Relaxed structures from a DFT study of N2H4 adsorbed on Rh(111) precovered with 3.0 CH2CHCH2 per nm²

They can include metastable forms and reference structures, such as a clean host or a free molecule. Learned potentials proposed many of the starting structures, and made any amorphous part.

A slab (C9H19N2Rh64), relaxed in rev-vdW-DF2 with the first 32 atoms held:
94
Lattice="10.7803 0 0 -5.3901 9.336 0 0 0 22.5" pbc="T T F"
Rh 0 1.556 6
Rh 2.695 1.556 6
Rh 5.39 1.556 6
Rh 8.085 1.556 6
Rh -1.347 3.89 6
Rh 1.347 3.89 6
Rh 4.043 3.89 6
Rh 6.738 3.89 6
Rh -2.695 6.224 6
Rh 0 6.224 6
Rh 2.695 6.224 6
Rh 5.39 6.224 6
Rh -4.043 8.558 6
Rh -1.348 8.558 6
Rh 1.348 8.558 6
Rh 4.043 8.558 6
Rh 1.347 0.778 8.2
Rh 4.043 0.778 8.2
Rh 6.738 0.778 8.2
Rh 9.433 0.778 8.2
Rh 0 3.112 8.2
Rh 2.695 3.112 8.2
Rh 5.39 3.112 8.2
Rh 8.085 3.112 8.2
Rh -1.347 5.446 8.2
Rh 1.347 5.446 8.2
Rh 4.043 5.446 8.2
Rh 6.738 5.446 8.2
Rh -2.695 7.78 8.2
Rh 0 7.78 8.2
Rh 2.695 7.78 8.2
Rh 5.39 7.78 8.2
Rh 5.391 4.67 10.341
Rh 0.004 0.004 10.4
Rh 5.382 0.009 10.377
Rh 8.086 0.012 10.363
Rh 1.324 2.334 10.383
Rh 4.032 2.331 10.373
Rh 6.743 2.333 10.391
Rh 9.429 2.334 10.389
Rh -2.692 4.681 10.37
Rh -0.005 4.678 10.361
Rh 2.684 4.681 10.364
Rh -4.04 7.014 10.386
Rh -1.35 6.993 10.398
Rh 1.339 7.004 10.389
Rh 4.024 7.011 10.379
Rh -2.707 9.326 10.365
Rh 2.679 1.552 12.508
Rh -1.361 3.919 12.496
Rh 1.358 3.881 12.496
Rh 4.045 3.896 12.5
Rh 6.716 3.9 12.498
Rh 5.359 6.21 12.49
Rh -1.339 8.573 12.504
Rh 1.334 8.586 12.505
Rh 4.03 8.551 12.499
Rh 5.371 1.572 12.63
Rh 8.086 1.565 12.639
Rh 0.018 6.228 12.645
Rh -4.038 8.541 12.643
Rh -0.004 1.581 12.738
Rh -2.713 6.207 12.73
Rh 2.707 6.227 12.727
C 9.889 1.171 14.741
C 8.479 1.563 14.708
N 5.24 1.783 14.732
C 1.859 5.707 14.715
C 0.475 6.177 14.704
C -3.928 8.063 14.699
C 0.191 2.09 14.81
C -3.058 5.672 14.785
C 2.995 6.558 14.82
C -2.849 7.078 14.751
H 4.64 2.604 14.89
H 2.015 4.633 14.893
H 10.093 0.122 14.977
H -0.038 3.143 15.009
H 6.706 5.298 14.958
H -1.853 7.442 15.021
H 5.875 7.657 15.001
H 3.805 0.473 15.081
H 6.163 2.014 15.115
H 8.289 2.579 15.091
H 0.363 7.199 15.098
H 2.838 7.609 15.087
H 7.824 0.808 15.171
H 1.154 1.758 15.206
H -2.269 5.023 15.173
H -0.236 5.484 15.172
H 3.941 6.134 15.168
H -3.706 9.004 15.223
H -0.095 9.231 15.329
N 4.697 0.705 15.548

A slab (C9H19N2Rh64), relaxed in rev-vdW-DF2 with the first 32 atoms held:
94
Lattice="10.7803 0 0 -5.3901 9.336 0 0 0 22.5" pbc="T T F"
Rh 0 1.556 6
Rh 2.695 1.556 6
Rh 5.39 1.556 6
Rh 8.085 1.556 6
Rh -1.347 3.89 6
Rh 1.347 3.89 6
Rh 4.043 3.89 6
Rh 6.738 3.89 6
Rh -2.695 6.224 6
Rh 0 6.224 6
Rh 2.695 6.224 6
Rh 5.39 6.224 6
Rh -4.043 8.558 6
Rh -1.348 8.558 6
Rh 1.348 8.558 6
Rh 4.043 8.558 6
Rh 1.347 0.778 8.2
Rh 4.043 0.778 8.2
Rh 6.738 0.778 8.2
Rh 9.433 0.778 8.2
Rh 0 3.112 8.2
Rh 2.695 3.112 8.2
Rh 5.39 3.112 8.2
Rh 8.085 3.112 8.2
Rh -1.347 5.446 8.2
Rh 1.347 5.446 8.2
Rh 4.043 5.446 8.2
Rh 6.738 5.446 8.2
Rh -2.695 7.78 8.2
Rh 0 7.78 8.2
Rh 2.695 7.78 8.2
Rh 5.39 7.78 8.2
Rh 5.379 9.334 10.342
Rh 2.698 0.004 10.389
Rh 8.077 0.002 10.378
Rh -1.351 2.34 10.378
Rh 1.357 2.332 10.388
Rh 4.041 2.332 10.395
Rh 6.731 2.319 10.373
Rh -2.686 4.667 10.373
Rh 0.005 4.68 10.358
Rh 2.694 4.658 10.397
Rh 5.379 4.667 10.393
Rh -1.358 7.029 10.373
Rh 1.364 7.008 10.353
Rh 4.044 7.001 10.379
Rh 6.718 6.993 10.371
Rh -0.004 9.334 10.394
Rh 0.007 1.532 12.48
Rh 5.415 1.562 12.514
Rh 6.762 3.874 12.508
Rh -2.696 6.227 12.501
Rh 2.671 6.221 12.494
Rh -0.004 6.26 12.477
Rh -4.089 8.55 12.492
Rh 2.666 1.538 12.641
Rh 8.108 1.583 12.623
Rh -1.34 3.906 12.589
Rh 1.335 3.904 12.609
Rh 4.063 3.882 12.627
Rh 1.352 8.526 12.616
Rh 4.02 8.578 12.626
Rh 5.403 6.213 12.728
Rh -1.366 8.549 12.728
C 8.645 1.146 14.622
N -0.749 4.119 14.647
C 3.239 9.012 14.609
C 3.893 0.237 14.721
C 2.712 1.094 14.703
N 0.686 3.817 14.667
C 4.324 4.24 14.692
C 4.597 5.676 14.726
C 1.902 8.401 14.651
H -0.855 5.132 14.805
C 5.891 6.257 14.813
C -1.527 8.154 14.822
H 4.846 0.747 14.915
H 9.625 1.552 14.921
H 0.794 2.826 14.921
H 3.74 6.324 14.94
H 1.784 0.58 15.005
H 5.153 3.605 15.041
H 6.744 5.607 15.042
H 1.874 7.359 15.004
H -2.477 7.672 15.076
H 4.067 8.495 15.126
H 7.815 1.633 15.169
H 2.858 2.043 15.235
H 3.376 3.965 15.176
H 5.987 7.284 15.179
H -0.636 7.64 15.193
H 1.146 9.011 15.169
H -1.252 3.585 15.37
H 1.173 4.406 15.358

A slab (C9H19N2Rh64), relaxed in rev-vdW-DF2 with the first 32 atoms held:
94
Lattice="10.7803 0 0 -5.3901 9.336 0 0 0 22.5" pbc="T T F"
Rh 0 1.556 6
Rh 2.695 1.556 6
Rh 5.39 1.556 6
Rh 8.085 1.556 6
Rh -1.347 3.89 6
Rh 1.347 3.89 6
Rh 4.043 3.89 6
Rh 6.738 3.89 6
Rh -2.695 6.224 6
Rh 0 6.224 6
Rh 2.695 6.224 6
Rh 5.39 6.224 6
Rh -4.043 8.558 6
Rh -1.348 8.558 6
Rh 1.348 8.558 6
Rh 4.043 8.558 6
Rh 1.347 0.778 8.2
Rh 4.043 0.778 8.2
Rh 6.738 0.778 8.2
Rh 9.433 0.778 8.2
Rh 0 3.112 8.2
Rh 2.695 3.112 8.2
Rh 5.39 3.112 8.2
Rh 8.085 3.112 8.2
Rh -1.347 5.446 8.2
Rh 1.347 5.446 8.2
Rh 4.043 5.446 8.2
Rh 6.738 5.446 8.2
Rh -2.695 7.78 8.2
Rh 0 7.78 8.2
Rh 2.695 7.78 8.2
Rh 5.39 7.78 8.2
Rh -0.008 4.675 10.349
Rh 5.381 0.005 10.379
Rh 8.088 0.006 10.362
Rh 1.343 2.349 10.356
Rh 4.055 2.336 10.382
Rh 6.735 2.335 10.387
Rh 9.415 2.333 10.38
Rh -2.691 4.675 10.402
Rh 2.683 4.674 10.397
Rh 5.392 4.678 10.364
Rh -1.357 7.004 10.353
Rh 1.36 7.004 10.379
Rh 4.041 6.995 10.386
Rh 6.731 6.998 10.416
Rh -2.704 9.335 10.352
Rh 5.403 9.31 10.373
Rh -0.008 1.528 12.484
Rh 2.675 1.577 12.491
Rh 4.024 3.879 12.498
Rh 6.716 3.915 12.508
Rh -0.012 6.247 12.482
Rh -1.348 8.576 12.511
Rh 1.328 8.559 12.495
Rh 4.034 8.588 12.509
Rh 8.072 1.561 12.647
Rh -1.36 3.894 12.58
Rh 1.31 3.882 12.581
Rh -2.703 6.215 12.634
Rh 5.344 6.211 12.634
Rh 5.369 1.571 12.742
Rh -4.052 8.599 12.687
Rh 2.668 6.254 12.752
N -0.761 3.666 14.63
C -2.693 8.051 14.579
H -1.715 8.588 14.591
C 6.236 1.044 14.716
C 7.607 1.558 14.708
N 0.683 3.904 14.653
C 3.447 5.715 14.727
C 4.89 5.955 14.685
C -2.603 6.609 14.708
C 5.078 1.866 14.833
H -0.914 2.658 14.781
C 2.501 6.779 14.815
C -3.85 8.869 14.783
H 0.727 9.301 14.891
H 1.726 0.588 15.017
H 3.131 4.69 14.962
H 0.835 4.863 14.988
H -1.609 6.28 15.045
H 2.882 7.786 15.024
H 7.664 2.593 15.086
H 5.21 2.916 15.118
H 5.49 5.109 15.051
H 8.338 0.892 15.193
H 4.143 1.419 15.188
H -3.427 6.113 15.23
H 1.498 6.617 15.23
H 5.183 6.896 15.162
H 1.147 3.237 15.286
H -4.707 8.45 15.316
H -1.237 4.214 15.361

A slab (C9H19N2Rh64), relaxed in rev-vdW-DF2 with the first 32 atoms held:
94
Lattice="10.7803 0 0 -5.3901 9.336 0 0 0 22.5" pbc="T T F"
Rh 0 1.556 6
Rh 2.695 1.556 6
Rh 5.39 1.556 6
Rh 8.085 1.556 6
Rh -1.347 3.89 6
Rh 1.347 3.89 6
Rh 4.043 3.89 6
Rh 6.738 3.89 6
Rh -2.695 6.224 6
Rh 0 6.224 6
Rh 2.695 6.224 6
Rh 5.39 6.224 6
Rh -4.043 8.558 6
Rh -1.348 8.558 6
Rh 1.348 8.558 6
Rh 4.043 8.558 6
Rh 1.347 0.778 8.2
Rh 4.043 0.778 8.2
Rh 6.738 0.778 8.2
Rh 9.433 0.778 8.2
Rh 0 3.112 8.2
Rh 2.695 3.112 8.2
Rh 5.39 3.112 8.2
Rh 8.085 3.112 8.2
Rh -1.347 5.446 8.2
Rh 1.347 5.446 8.2
Rh 4.043 5.446 8.2
Rh 6.738 5.446 8.2
Rh -2.695 7.78 8.2
Rh 0 7.78 8.2
Rh 2.695 7.78 8.2
Rh 5.39 7.78 8.2
Rh 2.686 0.006 10.346
Rh 5.393 0.011 10.367
Rh 8.089 0.002 10.359
Rh -1.335 2.329 10.377
Rh 1.336 2.348 10.392
Rh 4.037 2.34 10.373
Rh 6.741 2.343 10.392
Rh -0.002 4.666 10.36
Rh 2.688 4.677 10.384
Rh 5.387 4.674 10.36
Rh 8.082 4.668 10.386
Rh -1.356 6.981 10.389
Rh 1.345 7.002 10.366
Rh 4.027 6.998 10.418
Rh 6.734 7.005 10.384
Rh 5.379 9.331 10.373
Rh 2.716 1.566 12.504
Rh 8.071 1.575 12.5
Rh -1.344 3.878 12.51
Rh 4.046 3.893 12.507
Rh 5.368 6.243 12.514
Rh -0.021 6.251 12.517
Rh -4.024 8.543 12.514
Rh -1.355 8.567 12.496
Rh 1.336 8.574 12.506
Rh 5.379 1.554 12.622
Rh 1.341 3.887 12.601
Rh 6.734 3.902 12.628
Rh 4.003 8.591 12.626
Rh 0.02 1.535 12.707
Rh -2.69 6.227 12.747
Rh 2.693 6.235 12.703
C 0.882 0.924 14.608
C -0.535 1.036 14.731
N 5.346 1.499 14.741
C 1.331 4.13 14.69
C 6.811 4.314 14.695
C 1.526 5.559 14.668
C 7.144 5.738 14.711
H -4.105 9.229 14.677
C 4.044 9.152 14.668
C -2.311 6.24 14.844
H 0.632 6.195 14.777
C 2.791 6.189 14.823
H 6.312 6.434 14.89
H 3.973 0.104 15.024
H 0.095 8.88 15.018
H 3.019 9.276 15.048
H 1.54 1.67 15.054
H 6.29 1.711 15.085
H 4.74 2.261 15.067
H 2.18 3.57 15.107
H 7.597 3.669 15.122
H 0.358 3.792 15.069
H 5.82 4.111 15.127
H -1.523 5.532 15.124
H 4.541 8.281 15.125
H -0.969 1.941 15.172
H 3.629 5.564 15.156
H 2.795 7.202 15.219
H -2.169 7.253 15.23
N 4.905 0.295 15.433

A slab (C9H19N2Rh64), relaxed in rev-vdW-DF2 with the first 32 atoms held:
94
Lattice="10.7803 0 0 -5.3901 9.336 0 0 0 22.5" pbc="T T F"
Rh 0 1.556 6
Rh 2.695 1.556 6
Rh 5.39 1.556 6
Rh 8.085 1.556 6
Rh -1.347 3.89 6
Rh 1.347 3.89 6
Rh 4.043 3.89 6
Rh 6.738 3.89 6
Rh -2.695 6.224 6
Rh 0 6.224 6
Rh 2.695 6.224 6
Rh 5.39 6.224 6
Rh -4.043 8.558 6
Rh -1.348 8.558 6
Rh 1.348 8.558 6
Rh 4.043 8.558 6
Rh 1.347 0.778 8.2
Rh 4.043 0.778 8.2
Rh 6.738 0.778 8.2
Rh 9.433 0.778 8.2
Rh 0 3.112 8.2
Rh 2.695 3.112 8.2
Rh 5.39 3.112 8.2
Rh 8.085 3.112 8.2
Rh -1.347 5.446 8.2
Rh 1.347 5.446 8.2
Rh 4.043 5.446 8.2
Rh 6.738 5.446 8.2
Rh -2.695 7.78 8.2
Rh 0 7.78 8.2
Rh 2.695 7.78 8.2
Rh 5.39 7.78 8.2
Rh 8.087 0.013 10.345
Rh 0 0.009 10.389
Rh 2.682 0.002 10.361
Rh 5.378 0.011 10.37
Rh -1.334 2.341 10.416
Rh 1.34 2.337 10.367
Rh 4.036 2.342 10.396
Rh 6.733 2.338 10.367
Rh -0.02 4.654 10.381
Rh 2.685 4.67 10.392
Rh 5.385 4.666 10.364
Rh 8.078 4.671 10.38
Rh -1.358 6.997 10.358
Rh 1.345 6.985 10.381
Rh 4.032 7.002 10.366
Rh 6.73 7.005 10.39
Rh 8.07 1.529 12.502
Rh 2.699 1.559 12.498
Rh 1.312 3.892 12.507
Rh 6.681 3.903 12.502
Rh -0.008 6.24 12.501
Rh 5.38 6.246 12.494
Rh -1.354 8.562 12.498
Rh 1.344 8.563 12.503
Rh 3.997 8.569 12.499
Rh 5.386 1.545 12.632
Rh 4.014 3.902 12.65
Rh -2.702 6.253 12.614
Rh -4.055 8.564 12.623
Rh -1.417 3.908 12.739
Rh 2.671 6.241 12.741
Rh 0.014 1.561 12.754
C 8.474 3.541 14.671
H 7.37 3.592 14.719
C 3.885 4.337 14.71
C 3.568 5.767 14.713
C -2.412 6.047 14.685
C -4.393 8.785 14.689
C 0.127 0.627 14.758
N 5.428 1.427 14.751
C 0.658 1.945 14.774
C -1.643 4.799 14.754
C 2.257 6.305 14.836
H 1.748 2.038 14.873
H 4.41 6.449 14.891
H 0.125 8.792 14.956
H 4.024 0.066 15.07
H 9.866 0.47 15.068
H 6.397 1.579 15.055
H 4.871 2.196 15.141
H 8.888 2.649 15.148
H 1.438 5.63 15.107
H -3.43 5.969 15.098
H -1.883 6.923 15.082
H 5.933 7.865 15.076
H -3.401 8.944 15.137
H 0.105 2.763 15.236
H 3.095 3.709 15.152
H 4.874 4.141 15.155
H -0.627 4.84 15.163
H 2.143 7.331 15.196
N 4.984 0.212 15.425

A slab (C9H15Rh64), relaxed in rev-vdW-DF2 with the first 32 atoms held:
88
Lattice="10.7803 0 0 -5.3901 9.336 0 0 0 22.5" pbc="T T F"
Rh 0 1.556 6
Rh 2.695 1.556 6
Rh 5.39 1.556 6
Rh 8.085 1.556 6
Rh -1.347 3.89 6
Rh 1.347 3.89 6
Rh 4.043 3.89 6
Rh 6.738 3.89 6
Rh -2.695 6.224 6
Rh 0 6.224 6
Rh 2.695 6.224 6
Rh 5.39 6.224 6
Rh -4.043 8.558 6
Rh -1.348 8.558 6
Rh 1.348 8.558 6
Rh 4.043 8.558 6
Rh 1.347 0.778 8.2
Rh 4.043 0.778 8.2
Rh 6.738 0.778 8.2
Rh 9.433 0.778 8.2
Rh 0 3.112 8.2
Rh 2.695 3.112 8.2
Rh 5.39 3.112 8.2
Rh 8.085 3.112 8.2
Rh -1.347 5.446 8.2
Rh 1.347 5.446 8.2
Rh 4.043 5.446 8.2
Rh 6.738 5.446 8.2
Rh -2.695 7.78 8.2
Rh 0 7.78 8.2
Rh 2.695 7.78 8.2
Rh 5.39 7.78 8.2
Rh 5.39 4.675 10.347
Rh 0.004 0.005 10.398
Rh 8.09 0.009 10.361
Rh 1.32 2.334 10.392
Rh 4.027 2.334 10.36
Rh 6.751 2.336 10.374
Rh 9.43 2.336 10.388
Rh -2.692 4.686 10.375
Rh -0.004 4.677 10.361
Rh 2.685 4.681 10.371
Rh -4.04 7.015 10.387
Rh -1.35 6.992 10.399
Rh 1.343 6.998 10.388
Rh 4.026 7.012 10.38
Rh -2.711 9.326 10.366
Rh -0.01 9.326 10.354
Rh 2.699 1.559 12.518
Rh 5.373 1.563 12.52
Rh -1.362 3.926 12.498
Rh 1.36 3.882 12.502
Rh 4.056 3.871 12.514
Rh 6.712 3.893 12.506
Rh 5.362 6.21 12.494
Rh -1.335 8.584 12.509
Rh 1.326 8.6 12.504
Rh 4.028 8.555 12.5
Rh 8.063 1.575 12.631
Rh 0.021 6.234 12.636
Rh -4.045 8.552 12.63
Rh -0.014 1.589 12.729
Rh -2.716 6.216 12.72
Rh 2.712 6.226 12.717
C 9.773 1.194 14.743
C 8.38 1.623 14.709
C 1.851 5.737 14.714
C 0.489 6.262 14.698
C -2.826 7.167 14.736
C -3.91 8.143 14.697
C 0.101 2.084 14.808
C -3.025 5.76 14.796
C 3.019 6.542 14.812
H 1.967 4.659 14.897
H 9.956 0.138 14.965
H -0.107 3.144 15.001
H 6.745 5.381 14.99
H 0.412 7.305 15.041
H -1.829 7.556 14.969
H 5.9 7.746 15.028
H 7.665 0.91 15.14
H 8.199 2.651 15.052
H 2.903 7.599 15.078
H 1.051 1.735 15.219
H -2.228 5.122 15.183
H -0.247 5.609 15.182
H 3.948 6.079 15.156
H -3.66 9.1 15.171
